Relaxed surfaces of UNiC2 (P4/nmm)

Miller indices refer to the conventional cell with roughly a = 3.5 Å, c = 7.3 Å. A slab's termination, or an adsorbate's site, needn't be the most stable one. Unless it was free, the lattice is the bulk crystal's, which may come from another functional.

A (110) slab (12 C, 6 Ni and 6 U atoms, net moment 8.6 μB), relaxed in RPBE with the first 8 atoms held:
24
Lattice="4.9744 0 0 0 7.3964 0 0 0 21.638" pbc="T T F"
Ni 1.244 0 10.197
Ni 3.731 0 10.197
C 2.487 1.218 11.441
U 0 2.385 11.441
C 2.487 2.672 11.441
C 0 4.725 11.441
U 2.487 5.011 11.441
C 0 6.178 11.441
Ni 1.244 0 7.862
Ni 3.731 0 7.862
C 0 1.443 8.245
C 2.487 5.953 8.245
C 0 2.737 8.769
C 2.487 4.66 8.769
U 2.487 2.353 8.958
U 0 5.043 8.958
Ni 1.244 0 12.851
Ni 3.731 0 12.851
C 0 1.324 13.68
C 2.487 6.072 13.68
U 2.487 2.381 13.855
U 0 5.016 13.855
C 0 2.67 14.041
C 2.487 4.727 14.041

A (110) slab (12 C, 6 Ni and 6 U atoms, net moment 8.8 μB), relaxed in RPBE with the first 14 atoms held:
24
Lattice="4.9744 0 0 0 7.3964 0 0 0 21.638" pbc="T T F"
C 0 2.67 6.347
C 2.487 4.727 6.347
U 2.487 2.381 6.533
U 0 5.016 6.533
C 0 1.324 6.708
C 2.487 6.072 6.708
Ni 1.244 0 7.537
Ni 3.731 0 7.537
C 2.487 1.218 8.947
U 0 2.385 8.947
C 2.487 2.672 8.947
C 0 4.725 8.947
U 2.487 5.011 8.947
C 0 6.178 8.947
Ni 1.244 0 9.965
Ni 3.731 0 9.965
U 2.487 2.347 11.403
U 0 5.049 11.403
C 0 2.755 11.577
C 2.487 4.642 11.577
C 0 1.45 12.056
C 2.487 5.947 12.056
Ni 1.244 0 12.355
Ni 3.731 0 12.355

A (110) slab with N added as an adsorbate (12 C, 1 N, 6 Ni and 6 U atoms, net moment 8.4 μB), relaxed in RPBE with the first 10 atoms held:
25
Lattice="4.9744 0 0 0 7.3964 0 0 0 21.638" pbc="T T F"
Ni 1.244 0 6.612
Ni 3.731 0 6.612
C 0 1.443 6.995
C 2.487 5.953 6.995
C 0 2.737 7.519
C 2.487 4.66 7.519
U 2.487 2.353 7.708
U 0 5.043 7.708
Ni 1.244 0 8.947
Ni 3.731 0 8.947
U 4.971 2.372 10.039
C 2.477 1.211 10.066
C 4.973 4.713 10.136
U 2.485 5.013 10.089
C 0.007 6.173 10.062
C 2.49 2.665 10.166
Ni 1.238 0.014 11.523
Ni 3.741 7.373 11.464
C 4.92 1.286 12.285
C 2.513 6.131 12.316
C 4.863 2.643 12.536
U 2.413 2.388 12.634
U 0.08 4.979 12.594
C 2.626 4.895 12.97
N 1.789 4.161 13.814

A (110) slab (12 C, 6 Ni and 6 U atoms, net moment 8.5 μB), relaxed in RPBE with the first 10 atoms held:
24
Lattice="4.9744 0 0 0 7.3964 0 0 0 21.638" pbc="T T F"
Ni 1.244 0 6.612
Ni 3.731 0 6.612
C 0 1.443 6.995
C 2.487 5.953 6.995
C 0 2.737 7.519
C 2.487 4.66 7.519
U 2.487 2.353 7.708
U 0 5.043 7.708
Ni 1.244 0 8.947
Ni 3.731 0 8.947
C 2.487 1.221 10.055
U 0 2.362 10.05
C 2.487 2.684 10.124
C 0 4.712 10.124
U 2.487 5.034 10.05
C 0 6.175 10.055
Ni 1.243 0 11.547
Ni 3.73 0 11.547
C 0 1.336 12.329
C 2.487 6.06 12.33
U 2.487 2.378 12.505
U 0 5.018 12.505
C 0 2.682 12.681
C 2.487 4.714 12.681

A (110) slab with O added as an adsorbate (12 C, 6 Ni, 1 O and 6 U atoms, net moment 7.1 μB), relaxed in RPBE with the first 10 atoms held:
25
Lattice="4.9744 0 0 0 7.3964 0 0 0 21.638" pbc="T T F"
Ni 1.244 0 6.612
Ni 3.731 0 6.612
C 0 1.443 6.995
C 2.487 5.953 6.995
C 0 2.737 7.519
C 2.487 4.66 7.519
U 2.487 2.353 7.708
U 0 5.043 7.708
Ni 1.244 0 8.947
Ni 3.731 0 8.947
C 2.487 1.215 10.07
U 0 2.379 10.051
U 2.487 5.007 10.054
C 0 6.175 10.064
C 2.487 2.663 10.171
C 0 4.714 10.15
Ni 1.239 0.004 11.502
Ni 3.735 0.004 11.502
C 0 1.349 12.279
C 2.487 6.09 12.325
C 0 2.703 12.564
U 0 5.041 12.565
C 2.487 4.757 12.681
U 2.487 2.349 12.773
O 2.487 2.174 14.59
